Relaxed structures from a DFT study of O3 adsorbed on Ir(111) precovered with 1.2 (MeCp) per nm²

They can include metastable forms and reference structures, such as a clean host or a free molecule. Learned potentials proposed many of the starting structures, and made any amorphous part.

A slab (C12H14Ir150O3), relaxed in rev-vdW-DF2 with the first 100 atoms held:
179
Lattice="13.643 0 0 -6.8215 11.8152 0 0 0 27.5" pbc="T T F"
Ir 1.364 0.788 6
Ir 4.093 0.788 6
Ir 6.821 0.788 6
Ir 9.55 0.788 6
Ir 12.279 0.788 6
Ir 0 3.151 6
Ir 2.729 3.151 6
Ir 5.457 3.151 6
Ir 8.186 3.151 6
Ir 10.914 3.151 6
Ir -1.364 5.514 6
Ir 1.364 5.514 6
Ir 4.093 5.514 6
Ir 6.822 5.514 6
Ir 9.55 5.514 6
Ir -2.729 7.877 6
Ir 0 7.877 6
Ir 2.729 7.877 6
Ir 5.457 7.877 6
Ir 8.186 7.877 6
Ir -4.093 10.24 6
Ir -1.364 10.24 6
Ir 1.364 10.24 6
Ir 4.093 10.24 6
Ir 6.822 10.24 6
Ir 0 0 8.228
Ir 2.729 0 8.228
Ir 5.457 0 8.228
Ir 8.186 0 8.228
Ir 10.914 0 8.228
Ir -1.364 2.363 8.228
Ir 1.364 2.363 8.228
Ir 4.093 2.363 8.228
Ir 6.822 2.363 8.228
Ir 9.55 2.363 8.228
Ir -2.729 4.726 8.228
Ir 0 4.726 8.228
Ir 2.729 4.726 8.228
Ir 5.457 4.726 8.228
Ir 8.186 4.726 8.228
Ir -4.093 7.089 8.228
Ir -1.364 7.089 8.228
Ir 1.364 7.089 8.228
Ir 4.093 7.089 8.228
Ir 6.821 7.089 8.228
Ir -5.457 9.452 8.228
Ir -2.729 9.452 8.228
Ir 0 9.452 8.228
Ir 2.729 9.452 8.228
Ir 5.457 9.452 8.228
Ir 0 1.575 10.456
Ir 2.729 1.575 10.456
Ir 5.457 1.575 10.456
Ir 8.186 1.575 10.456
Ir 10.914 1.575 10.456
Ir -1.364 3.938 10.456
Ir 1.364 3.938 10.456
Ir 4.093 3.938 10.456
Ir 6.822 3.938 10.456
Ir 9.55 3.938 10.456
Ir -2.729 6.301 10.456
Ir 0 6.301 10.456
Ir 2.729 6.301 10.456
Ir 5.457 6.301 10.456
Ir 8.186 6.301 10.456
Ir -4.093 8.665 10.456
Ir -1.364 8.665 10.456
Ir 1.364 8.665 10.456
Ir 4.093 8.665 10.456
Ir 6.821 8.665 10.456
Ir -5.457 11.027 10.456
Ir -2.729 11.027 10.456
Ir 0 11.027 10.456
Ir 2.729 11.027 10.456
Ir 5.457 11.027 10.456
Ir 1.364 0.788 12.684
Ir 4.093 0.788 12.684
Ir 6.821 0.788 12.684
Ir 9.55 0.788 12.684
Ir 12.279 0.788 12.684
Ir 0 3.151 12.684
Ir 2.729 3.151 12.684
Ir 5.457 3.151 12.684
Ir 8.186 3.151 12.684
Ir 10.914 3.151 12.684
Ir -1.364 5.514 12.684
Ir 1.364 5.514 12.684
Ir 4.093 5.514 12.684
Ir 6.822 5.514 12.684
Ir 9.55 5.514 12.684
Ir -2.729 7.877 12.684
Ir 0 7.877 12.684
Ir 2.729 7.877 12.684
Ir 5.457 7.877 12.684
Ir 8.186 7.877 12.684
Ir -4.093 10.24 12.684
Ir -1.364 10.24 12.684
Ir 1.364 10.24 12.684
Ir 4.093 10.24 12.684
Ir 6.822 10.24 12.684
Ir 8.181 0.008 14.908
Ir 10.905 -0.001 14.895
Ir 1.389 2.343 14.911
Ir 4.081 2.344 14.937
Ir 6.83 2.349 14.907
Ir 9.528 2.363 14.904
Ir 12.268 2.364 14.874
Ir -0.005 4.724 14.886
Ir 2.73 4.721 14.888
Ir 5.463 4.72 14.888
Ir 8.182 4.744 14.916
Ir 10.905 4.74 14.894
Ir -4.095 7.095 14.91
Ir -1.376 7.091 14.893
Ir 1.362 7.093 14.893
Ir 4.093 7.09 14.89
Ir 6.845 7.084 14.912
Ir -5.438 9.458 14.95
Ir 0 9.466 14.919
Ir 2.725 9.464 14.895
Ir 5.462 9.45 14.892
Ir -6.795 11.8 14.911
Ir -4.058 11.79 14.934
Ir -2.731 9.473 14.958
Ir -1.368 11.798 14.957
Ir -0.073 1.621 17.034
Ir 10.94 1.61 17.048
Ir 5.441 1.637 17.062
Ir -1.36 3.94 17.064
Ir 6.792 3.95 17.073
Ir 9.551 3.929 17.053
Ir 1.36 3.958 17.07
Ir 4.085 3.96 17.081
Ir -2.706 6.275 17.14
Ir 0.013 6.287 17.072
Ir 2.729 6.298 17.081
Ir 5.427 6.29 17.069
Ir -1.313 8.622 17.054
Ir 1.38 8.614 17.06
Ir 4.094 8.652 17.066
Ir 6.767 8.674 17.054
Ir 2.767 11.011 17.143
Ir 5.446 11.02 17.064
Ir 2.677 1.602 17.189
Ir -4.126 8.637 17.211
Ir -2.694 10.999 17.197
Ir 0.046 11.013 17.234
Ir -5.511 11.08 17.162
Ir 8.204 1.605 17.253
Ir 8.15 6.278 17.304
O 2.255 1.082 19.049
O -2.698 10.917 18.98
O -5.287 11.678 19.039
C 8.963 0.977 19.247
C -3.19 6.552 19.189
C -3.358 8.029 19.248
C 2.339 11.303 19.209
C 6.814 0.006 19.305
C 7.561 1.289 19.309
C 9.066 6.006 19.293
C -4.75 8.358 19.3
C 0.943 10.752 19.26
C 8.111 7.082 19.377
H 9.749 1.629 19.633
H -2.576 8.712 19.584
H 8.876 5.015 19.712
H -5.129 9.294 19.717
H 0.752 9.754 19.66
H -1.024 11.723 19.693
H 7.144 2.191 19.758
H -2.406 6.094 19.805
H 6.127 7.8 19.875
H 3.437 9.631 20.042
H 4.343 11.162 20.028
H 6.344 6.043 20.071
C 6.84 7.018 20.178
C 3.347 10.719 20.178
H 7.083 7.173 21.245
H 3.031 10.916 21.22

A slab (C12H14Ir150O3), relaxed in rev-vdW-DF2 with the first 100 atoms held:
179
Lattice="13.643 0 0 -6.8215 11.8152 0 0 0 27.5" pbc="T T F"
Ir 1.364 0.788 6
Ir 4.093 0.788 6
Ir 6.821 0.788 6
Ir 9.55 0.788 6
Ir 12.279 0.788 6
Ir 0 3.151 6
Ir 2.729 3.151 6
Ir 5.457 3.151 6
Ir 8.186 3.151 6
Ir 10.914 3.151 6
Ir -1.364 5.514 6
Ir 1.364 5.514 6
Ir 4.093 5.514 6
Ir 6.822 5.514 6
Ir 9.55 5.514 6
Ir -2.729 7.877 6
Ir 0 7.877 6
Ir 2.729 7.877 6
Ir 5.457 7.877 6
Ir 8.186 7.877 6
Ir -4.093 10.24 6
Ir -1.364 10.24 6
Ir 1.364 10.24 6
Ir 4.093 10.24 6
Ir 6.822 10.24 6
Ir 0 0 8.228
Ir 2.729 0 8.228
Ir 5.457 0 8.228
Ir 8.186 0 8.228
Ir 10.914 0 8.228
Ir -1.364 2.363 8.228
Ir 1.364 2.363 8.228
Ir 4.093 2.363 8.228
Ir 6.822 2.363 8.228
Ir 9.55 2.363 8.228
Ir -2.729 4.726 8.228
Ir 0 4.726 8.228
Ir 2.729 4.726 8.228
Ir 5.457 4.726 8.228
Ir 8.186 4.726 8.228
Ir -4.093 7.089 8.228
Ir -1.364 7.089 8.228
Ir 1.364 7.089 8.228
Ir 4.093 7.089 8.228
Ir 6.821 7.089 8.228
Ir -5.457 9.452 8.228
Ir -2.729 9.452 8.228
Ir 0 9.452 8.228
Ir 2.729 9.452 8.228
Ir 5.457 9.452 8.228
Ir 0 1.575 10.456
Ir 2.729 1.575 10.456
Ir 5.457 1.575 10.456
Ir 8.186 1.575 10.456
Ir 10.914 1.575 10.456
Ir -1.364 3.938 10.456
Ir 1.364 3.938 10.456
Ir 4.093 3.938 10.456
Ir 6.822 3.938 10.456
Ir 9.55 3.938 10.456
Ir -2.729 6.301 10.456
Ir 0 6.301 10.456
Ir 2.729 6.301 10.456
Ir 5.457 6.301 10.456
Ir 8.186 6.301 10.456
Ir -4.093 8.665 10.456
Ir -1.364 8.665 10.456
Ir 1.364 8.665 10.456
Ir 4.093 8.665 10.456
Ir 6.821 8.665 10.456
Ir -5.457 11.027 10.456
Ir -2.729 11.027 10.456
Ir 0 11.027 10.456
Ir 2.729 11.027 10.456
Ir 5.457 11.027 10.456
Ir 1.364 0.788 12.684
Ir 4.093 0.788 12.684
Ir 6.821 0.788 12.684
Ir 9.55 0.788 12.684
Ir 12.279 0.788 12.684
Ir 0 3.151 12.684
Ir 2.729 3.151 12.684
Ir 5.457 3.151 12.684
Ir 8.186 3.151 12.684
Ir 10.914 3.151 12.684
Ir -1.364 5.514 12.684
Ir 1.364 5.514 12.684
Ir 4.093 5.514 12.684
Ir 6.822 5.514 12.684
Ir 9.55 5.514 12.684
Ir -2.729 7.877 12.684
Ir 0 7.877 12.684
Ir 2.729 7.877 12.684
Ir 5.457 7.877 12.684
Ir 8.186 7.877 12.684
Ir -4.093 10.24 12.684
Ir -1.364 10.24 12.684
Ir 1.364 10.24 12.684
Ir 4.093 10.24 12.684
Ir 6.822 10.24 12.684
Ir -2.731 9.45 14.844
Ir 8.184 0.005 14.91
Ir 1.392 2.349 14.916
Ir 4.084 2.35 14.93
Ir 6.829 2.361 14.906
Ir 9.525 2.354 14.91
Ir 12.273 2.359 14.88
Ir 0.001 4.723 14.891
Ir 2.735 4.726 14.886
Ir 5.457 4.739 14.915
Ir 8.178 4.734 14.902
Ir 10.907 4.728 14.881
Ir -1.366 7.1 14.905
Ir 1.37 7.093 14.892
Ir 4.11 7.083 14.909
Ir 6.82 7.092 14.916
Ir 9.535 7.097 14.922
Ir 5.469 9.444 14.907
Ir -0.008 9.463 14.921
Ir 2.732 9.459 14.911
Ir -6.796 11.792 14.917
Ir -4.079 11.809 14.903
Ir -1.35 11.808 14.908
Ir 4.085 11.809 14.9
Ir 8.179 9.459 14.967
Ir -0.055 1.615 17.046
Ir 5.429 1.593 17.047
Ir 4.07 8.674 17.05
Ir 10.94 1.601 17.056
Ir -1.364 3.942 17.07
Ir 4.07 3.943 17.081
Ir 6.818 3.926 17.054
Ir 1.357 3.956 17.076
Ir 9.561 3.953 17.069
Ir -2.719 6.257 17.069
Ir 0.001 6.292 17.076
Ir 2.706 6.283 17.072
Ir 1.367 8.619 17.054
Ir -4.056 8.662 17.09
Ir -2.684 11.01 17.062
Ir 5.446 11.046 17.065
Ir 2.702 1.581 17.194
Ir 8.209 6.29 17.152
Ir -1.341 8.621 17.155
Ir 0.021 11.027 17.246
Ir 2.766 11.018 17.164
Ir -5.488 11.094 17.184
Ir 8.196 1.611 17.271
Ir 5.427 6.274 17.279
Ir 6.822 8.677 17.258
O -2.716 9.467 18.442
O 2.439 0.99 19.069
O -5.117 11.587 19.058
C 7.723 6.593 19.216
C 2.258 11.321 19.218
C 8.856 0.993 19.264
C 7.448 1.281 19.311
C 6.338 6.009 19.265
C 5.354 7.057 19.318
C 7.488 8.079 19.262
C 6.081 8.357 19.312
C 0.869 10.747 19.253
C -0.106 11.8 19.299
H 0.69 9.745 19.648
H 9.622 1.653 19.679
H 6.171 5.01 19.674
H 8.246 8.755 19.665
H 5.657 9.261 19.747
H -1.108 11.696 19.719
H 7.015 2.178 19.754
H 4.366 6.95 19.768
H 9.723 6.505 20.05
H 8.866 4.95 20.054
H 3.334 9.667 20.106
H 4.241 11.208 20.087
C 8.739 6.035 20.194
C 3.245 10.758 20.222
H 8.412 6.221 21.233
H 2.906 10.97 21.253

A slab (C12H14Ir150O3), relaxed in rev-vdW-DF2 with the first 100 atoms held:
179
Lattice="13.643 0 0 -6.8215 11.8152 0 0 0 27.5" pbc="T T F"
Ir 1.364 0.788 6
Ir 4.093 0.788 6
Ir 6.821 0.788 6
Ir 9.55 0.788 6
Ir 12.279 0.788 6
Ir 0 3.151 6
Ir 2.729 3.151 6
Ir 5.457 3.151 6
Ir 8.186 3.151 6
Ir 10.914 3.151 6
Ir -1.364 5.514 6
Ir 1.364 5.514 6
Ir 4.093 5.514 6
Ir 6.822 5.514 6
Ir 9.55 5.514 6
Ir -2.729 7.877 6
Ir 0 7.877 6
Ir 2.729 7.877 6
Ir 5.457 7.877 6
Ir 8.186 7.877 6
Ir -4.093 10.24 6
Ir -1.364 10.24 6
Ir 1.364 10.24 6
Ir 4.093 10.24 6
Ir 6.822 10.24 6
Ir 0 0 8.228
Ir 2.729 0 8.228
Ir 5.457 0 8.228
Ir 8.186 0 8.228
Ir 10.914 0 8.228
Ir -1.364 2.363 8.228
Ir 1.364 2.363 8.228
Ir 4.093 2.363 8.228
Ir 6.822 2.363 8.228
Ir 9.55 2.363 8.228
Ir -2.729 4.726 8.228
Ir 0 4.726 8.228
Ir 2.729 4.726 8.228
Ir 5.457 4.726 8.228
Ir 8.186 4.726 8.228
Ir -4.093 7.089 8.228
Ir -1.364 7.089 8.228
Ir 1.364 7.089 8.228
Ir 4.093 7.089 8.228
Ir 6.821 7.089 8.228
Ir -5.457 9.452 8.228
Ir -2.729 9.452 8.228
Ir 0 9.452 8.228
Ir 2.729 9.452 8.228
Ir 5.457 9.452 8.228
Ir 0 1.575 10.456
Ir 2.729 1.575 10.456
Ir 5.457 1.575 10.456
Ir 8.186 1.575 10.456
Ir 10.914 1.575 10.456
Ir -1.364 3.938 10.456
Ir 1.364 3.938 10.456
Ir 4.093 3.938 10.456
Ir 6.822 3.938 10.456
Ir 9.55 3.938 10.456
Ir -2.729 6.301 10.456
Ir 0 6.301 10.456
Ir 2.729 6.301 10.456
Ir 5.457 6.301 10.456
Ir 8.186 6.301 10.456
Ir -4.093 8.665 10.456
Ir -1.364 8.665 10.456
Ir 1.364 8.665 10.456
Ir 4.093 8.665 10.456
Ir 6.821 8.665 10.456
Ir -5.457 11.027 10.456
Ir -2.729 11.027 10.456
Ir 0 11.027 10.456
Ir 2.729 11.027 10.456
Ir 5.457 11.027 10.456
Ir 1.364 0.788 12.684
Ir 4.093 0.788 12.684
Ir 6.821 0.788 12.684
Ir 9.55 0.788 12.684
Ir 12.279 0.788 12.684
Ir 0 3.151 12.684
Ir 2.729 3.151 12.684
Ir 5.457 3.151 12.684
Ir 8.186 3.151 12.684
Ir 10.914 3.151 12.684
Ir -1.364 5.514 12.684
Ir 1.364 5.514 12.684
Ir 4.093 5.514 12.684
Ir 6.822 5.514 12.684
Ir 9.55 5.514 12.684
Ir -2.729 7.877 12.684
Ir 0 7.877 12.684
Ir 2.729 7.877 12.684
Ir 5.457 7.877 12.684
Ir 8.186 7.877 12.684
Ir -4.093 10.24 12.684
Ir -1.364 10.24 12.684
Ir 1.364 10.24 12.684
Ir 4.093 10.24 12.684
Ir 6.822 10.24 12.684
Ir 2.735 0.001 14.894
Ir 8.178 0 14.89
Ir -1.363 2.372 14.886
Ir 1.385 2.356 14.926
Ir 4.083 2.367 14.941
Ir 6.811 2.381 14.902
Ir 9.546 2.368 14.888
Ir -0.004 4.748 14.914
Ir 2.738 4.718 14.917
Ir 5.455 4.719 14.914
Ir 8.171 4.715 14.917
Ir -2.728 4.75 14.911
Ir -4.087 7.077 14.906
Ir -1.366 7.083 14.915
Ir 1.353 7.075 14.919
Ir 4.096 7.081 14.904
Ir 6.817 7.077 14.902
Ir -5.451 9.45 14.902
Ir -0.005 9.44 14.897
Ir 2.724 9.446 14.897
Ir 5.459 9.444 14.887
Ir -2.726 9.46 14.933
Ir -6.812 11.811 14.897
Ir -1.384 11.807 14.924
Ir 4.091 11.814 14.887
Ir 5.486 1.548 17.048
Ir -0.038 1.568 17.064
Ir 8.204 1.56 17.064
Ir 10.913 1.566 17.076
Ir -1.375 3.892 17.054
Ir 1.35 3.936 17.067
Ir 9.55 3.909 17.07
Ir 2.713 6.315 17.058
Ir 5.461 6.341 17.145
Ir 8.197 6.308 17.056
Ir -4.145 8.661 17.053
Ir -1.348 8.677 17.118
Ir 1.401 8.686 17.064
Ir 4.098 8.684 17.072
Ir 6.81 8.678 17.076
Ir -5.477 11.016 17.083
Ir -2.715 11.004 17.145
Ir 0.029 11.039 17.071
Ir 2.732 11.029 17.082
Ir 5.446 11.029 17.073
Ir 2.68 1.592 17.154
Ir 4.081 3.944 17.265
Ir 6.851 3.925 17.297
Ir -2.749 6.287 17.265
Ir 0.02 6.29 17.311
O 2.594 1.281 19.119
O -3.019 11.08 19.131
C 5.472 5.778 19.192
C -1.381 8.174 19.18
C 4.716 3.509 19.321
C 4.285 4.876 19.271
C 6.648 4.86 19.285
C -2.141 5.909 19.324
C -2.572 7.279 19.259
C -0.207 7.258 19.294
C 6.212 3.49 19.374
C -0.643 5.888 19.382
O -4.302 11.649 19.398
H -3.53 7.64 19.637
H 4.125 2.687 19.734
H 3.329 5.226 19.664
H 7.602 5.201 19.694
H 0.746 7.605 19.699
H -2.722 5.105 19.781
H 5.476 6.679 19.818
H -1.391 9.094 19.777
H 6.596 1.416 19.874
H -0.24 3.814 19.878
H 8.01 2.488 20.043
H 1.148 4.905 20.093
C 6.92 2.426 20.167
C 0.056 4.827 20.188
H 6.681 2.56 21.237
H -0.207 4.95 21.254

A slab (C12H14Ir150O3), relaxed in rev-vdW-DF2 with the first 100 atoms held:
179
Lattice="13.643 0 0 -6.8215 11.8152 0 0 0 27.5" pbc="T T F"
Ir 1.364 0.788 6
Ir 4.093 0.788 6
Ir 6.821 0.788 6
Ir 9.55 0.788 6
Ir 12.279 0.788 6
Ir 0 3.151 6
Ir 2.729 3.151 6
Ir 5.457 3.151 6
Ir 8.186 3.151 6
Ir 10.914 3.151 6
Ir -1.364 5.514 6
Ir 1.364 5.514 6
Ir 4.093 5.514 6
Ir 6.822 5.514 6
Ir 9.55 5.514 6
Ir -2.729 7.877 6
Ir 0 7.877 6
Ir 2.729 7.877 6
Ir 5.457 7.877 6
Ir 8.186 7.877 6
Ir -4.093 10.24 6
Ir -1.364 10.24 6
Ir 1.364 10.24 6
Ir 4.093 10.24 6
Ir 6.822 10.24 6
Ir 0 0 8.228
Ir 2.729 0 8.228
Ir 5.457 0 8.228
Ir 8.186 0 8.228
Ir 10.914 0 8.228
Ir -1.364 2.363 8.228
Ir 1.364 2.363 8.228
Ir 4.093 2.363 8.228
Ir 6.822 2.363 8.228
Ir 9.55 2.363 8.228
Ir -2.729 4.726 8.228
Ir 0 4.726 8.228
Ir 2.729 4.726 8.228
Ir 5.457 4.726 8.228
Ir 8.186 4.726 8.228
Ir -4.093 7.089 8.228
Ir -1.364 7.089 8.228
Ir 1.364 7.089 8.228
Ir 4.093 7.089 8.228
Ir 6.821 7.089 8.228
Ir -5.457 9.452 8.228
Ir -2.729 9.452 8.228
Ir 0 9.452 8.228
Ir 2.729 9.452 8.228
Ir 5.457 9.452 8.228
Ir 0 1.575 10.456
Ir 2.729 1.575 10.456
Ir 5.457 1.575 10.456
Ir 8.186 1.575 10.456
Ir 10.914 1.575 10.456
Ir -1.364 3.938 10.456
Ir 1.364 3.938 10.456
Ir 4.093 3.938 10.456
Ir 6.822 3.938 10.456
Ir 9.55 3.938 10.456
Ir -2.729 6.301 10.456
Ir 0 6.301 10.456
Ir 2.729 6.301 10.456
Ir 5.457 6.301 10.456
Ir 8.186 6.301 10.456
Ir -4.093 8.665 10.456
Ir -1.364 8.665 10.456
Ir 1.364 8.665 10.456
Ir 4.093 8.665 10.456
Ir 6.821 8.665 10.456
Ir -5.457 11.027 10.456
Ir -2.729 11.027 10.456
Ir 0 11.027 10.456
Ir 2.729 11.027 10.456
Ir 5.457 11.027 10.456
Ir 1.364 0.788 12.684
Ir 4.093 0.788 12.684
Ir 6.821 0.788 12.684
Ir 9.55 0.788 12.684
Ir 12.279 0.788 12.684
Ir 0 3.151 12.684
Ir 2.729 3.151 12.684
Ir 5.457 3.151 12.684
Ir 8.186 3.151 12.684
Ir 10.914 3.151 12.684
Ir -1.364 5.514 12.684
Ir 1.364 5.514 12.684
Ir 4.093 5.514 12.684
Ir 6.822 5.514 12.684
Ir 9.55 5.514 12.684
Ir -2.729 7.877 12.684
Ir 0 7.877 12.684
Ir 2.729 7.877 12.684
Ir 5.457 7.877 12.684
Ir 8.186 7.877 12.684
Ir -4.093 10.24 12.684
Ir -1.364 10.24 12.684
Ir 1.364 10.24 12.684
Ir 4.093 10.24 12.684
Ir 6.822 10.24 12.684
Ir -2.73 9.45 14.844
Ir 1.394 2.348 14.918
Ir 4.084 2.348 14.93
Ir 6.82 2.363 14.9
Ir 9.538 2.355 14.895
Ir 12.273 2.36 14.88
Ir 0.002 4.721 14.888
Ir 2.736 4.723 14.886
Ir 5.457 4.738 14.914
Ir 8.177 4.736 14.902
Ir 10.907 4.73 14.879
Ir -1.365 7.1 14.904
Ir 1.37 7.093 14.893
Ir 4.11 7.084 14.91
Ir 6.819 7.092 14.916
Ir 9.534 7.098 14.921
Ir 5.466 9.445 14.906
Ir -0.003 9.466 14.916
Ir 2.733 9.469 14.918
Ir -6.794 11.793 14.918
Ir -4.079 11.809 14.904
Ir -1.349 11.803 14.921
Ir 1.367 11.814 14.912
Ir 4.083 11.802 14.911
Ir 8.176 9.459 14.967
Ir -0.051 1.617 17.045
Ir 1.367 8.62 17.047
Ir 4.076 8.67 17.048
Ir 5.433 1.588 17.058
Ir 8.188 1.616 17.136
Ir 10.943 1.607 17.053
Ir -1.367 3.942 17.07
Ir 4.072 3.94 17.083
Ir 6.816 3.914 17.055
Ir 9.559 3.946 17.067
Ir 1.356 3.959 17.076
Ir -2.718 6.258 17.065
Ir 0.002 6.295 17.073
Ir 2.705 6.281 17.07
Ir -1.348 8.628 17.134
Ir -4.063 8.659 17.087
Ir -2.683 11.017 17.078
Ir 5.455 11.043 17.065
Ir 2.699 1.583 17.197
Ir 8.21 6.29 17.155
Ir -5.488 11.094 17.186
Ir 5.427 6.27 17.276
Ir 6.819 8.676 17.26
Ir 0.017 11.033 17.295
Ir 2.762 11.028 17.277
O -2.737 9.463 18.437
O 2.422 0.997 19.073
O -5.124 11.587 19.06
C 8.224 1.074 19.186
C 7.715 6.605 19.217
C 7.043 0.165 19.285
C 9.41 0.168 19.267
C 6.336 6.008 19.264
C 5.342 7.046 19.316
C 7.466 8.09 19.264
C 6.055 8.353 19.311
C 2.145 10.618 19.331
C 0.648 10.609 19.386
H 10.371 0.517 19.649
H 6.086 0.511 19.683
H 6.179 5.005 19.668
H 8.215 8.771 19.674
H 5.619 9.254 19.744
H 8.23 1.975 19.811
H 4.354 6.928 19.764
H 2.718 9.807 19.785
H 0.215 8.551 19.915
H 8.866 4.973 20.065
H 9.713 6.535 20.057
H -1.151 9.673 20.142
C 8.733 6.057 20.199
C -0.06 9.573 20.213
H 8.4 6.245 21.237
H 0.234 9.713 21.27

A slab (C12H14Ir150O3), relaxed in rev-vdW-DF2 with the first 100 atoms held:
179
Lattice="13.643 0 0 -6.8215 11.8152 0 0 0 32.5" pbc="T T F"
Ir 1.364 0.788 6
Ir 4.093 0.788 6
Ir 6.821 0.788 6
Ir 9.55 0.788 6
Ir 12.279 0.788 6
Ir 0 3.151 6
Ir 2.729 3.151 6
Ir 5.457 3.151 6
Ir 8.186 3.151 6
Ir 10.914 3.151 6
Ir -1.364 5.514 6
Ir 1.364 5.514 6
Ir 4.093 5.514 6
Ir 6.822 5.514 6
Ir 9.55 5.514 6
Ir -2.729 7.877 6
Ir 0 7.877 6
Ir 2.729 7.877 6
Ir 5.457 7.877 6
Ir 8.186 7.877 6
Ir -4.093 10.24 6
Ir -1.364 10.24 6
Ir 1.364 10.24 6
Ir 4.093 10.24 6
Ir 6.822 10.24 6
Ir 0 0 8.228
Ir 2.729 0 8.228
Ir 5.457 0 8.228
Ir 8.186 0 8.228
Ir 10.914 0 8.228
Ir -1.364 2.363 8.228
Ir 1.364 2.363 8.228
Ir 4.093 2.363 8.228
Ir 6.822 2.363 8.228
Ir 9.55 2.363 8.228
Ir -2.729 4.726 8.228
Ir 0 4.726 8.228
Ir 2.729 4.726 8.228
Ir 5.457 4.726 8.228
Ir 8.186 4.726 8.228
Ir -4.093 7.089 8.228
Ir -1.364 7.089 8.228
Ir 1.364 7.089 8.228
Ir 4.093 7.089 8.228
Ir 6.821 7.089 8.228
Ir -5.457 9.452 8.228
Ir -2.729 9.452 8.228
Ir 0 9.452 8.228
Ir 2.729 9.452 8.228
Ir 5.457 9.452 8.228
Ir 0 1.575 10.456
Ir 2.729 1.575 10.456
Ir 5.457 1.575 10.456
Ir 8.186 1.575 10.456
Ir 10.914 1.575 10.456
Ir -1.364 3.938 10.456
Ir 1.364 3.938 10.456
Ir 4.093 3.938 10.456
Ir 6.822 3.938 10.456
Ir 9.55 3.938 10.456
Ir -2.729 6.301 10.456
Ir 0 6.301 10.456
Ir 2.729 6.301 10.456
Ir 5.457 6.301 10.456
Ir 8.186 6.301 10.456
Ir -4.093 8.665 10.456
Ir -1.364 8.665 10.456
Ir 1.364 8.665 10.456
Ir 4.093 8.665 10.456
Ir 6.821 8.665 10.456
Ir -5.457 11.027 10.456
Ir -2.729 11.027 10.456
Ir 0 11.027 10.456
Ir 2.729 11.027 10.456
Ir 5.457 11.027 10.456
Ir 1.364 0.788 12.684
Ir 4.093 0.788 12.684
Ir 6.821 0.788 12.684
Ir 9.55 0.788 12.684
Ir 12.279 0.788 12.684
Ir 0 3.151 12.684
Ir 2.729 3.151 12.684
Ir 5.457 3.151 12.684
Ir 8.186 3.151 12.684
Ir 10.914 3.151 12.684
Ir -1.364 5.514 12.684
Ir 1.364 5.514 12.684
Ir 4.093 5.514 12.684
Ir 6.822 5.514 12.684
Ir 9.55 5.514 12.684
Ir -2.729 7.877 12.684
Ir 0 7.877 12.684
Ir 2.729 7.877 12.684
Ir 5.457 7.877 12.684
Ir 8.186 7.877 12.684
Ir -4.093 10.24 12.684
Ir -1.364 10.24 12.684
Ir 1.364 10.24 12.684
Ir 4.093 10.24 12.684
Ir 6.822 10.24 12.684
Ir -1.363 2.363 14.89
Ir 1.368 2.362 14.898
Ir 4.093 2.362 14.899
Ir 6.818 2.363 14.895
Ir 9.55 2.362 14.893
Ir -2.728 4.734 14.9
Ir 0.004 4.732 14.892
Ir 2.728 4.743 14.919
Ir 5.453 4.739 14.908
Ir 8.184 4.731 14.894
Ir -4.095 7.108 14.917
Ir -1.365 7.103 14.911
Ir 1.38 7.085 14.913
Ir 4.091 7.091 14.917
Ir 6.816 7.091 14.908
Ir -5.446 9.444 14.916
Ir -0.008 9.447 14.913
Ir 2.742 9.441 14.912
Ir 5.444 9.444 14.919
Ir -2.733 9.453 14.918
Ir -6.815 11.809 14.902
Ir -4.079 11.804 14.908
Ir -1.379 11.807 14.912
Ir 1.36 11.809 14.901
Ir 4.093 11.808 14.889
Ir -0.01 1.581 17.083
Ir 2.721 1.594 17.073
Ir 5.463 1.597 17.081
Ir 8.19 1.583 17.083
Ir 10.913 1.58 17.078
Ir -1.368 3.933 17.079
Ir 1.34 3.921 17.083
Ir 4.093 3.9 17.062
Ir 6.833 3.929 17.079
Ir 9.55 3.929 17.078
Ir -2.728 6.259 17.067
Ir -0.015 6.28 17.07
Ir 8.181 6.278 17.075
Ir 1.344 8.682 17.051
Ir 6.831 8.676 17.057
Ir -5.489 11.055 17.055
Ir 0.033 11.052 17.063
Ir 2.728 11.059 17.073
Ir 5.454 11.059 17.079
Ir 5.484 6.287 17.153
Ir -1.341 8.651 17.163
Ir 2.709 6.276 17.264
Ir -4.113 8.644 17.26
Ir 4.098 8.695 17.271
Ir -2.721 11.057 17.258
C 5.01 6.574 19.218
C -1.838 8.939 19.229
C 3.623 5.997 19.261
C 2.646 7.048 19.313
C 4.783 8.059 19.265
C 3.375 8.348 19.313
C -3.229 8.374 19.266
C -4.195 9.436 19.306
C -2.05 10.425 19.271
C -3.453 10.726 19.31
H 3.452 4.996 19.663
H -3.411 7.381 19.681
H 5.544 8.724 19.682
H -1.284 11.083 19.684
H 1.66 6.942 19.766
H 2.95 9.247 19.763
H -5.179 9.348 19.767
H -3.874 11.627 19.757
H 6.132 4.919 20.061
H 7.008 6.465 20.052
H -0.736 7.28 20.075
H 0.148 8.834 20.076
C 6.019 6.005 20.196
C -0.84 8.368 20.215
H 5.693 6.197 21.235
H -1.178 8.566 21.246
O -3.627 9.642 22.226
O -3.163 9.97 23.403
O -1.901 9.776 23.607
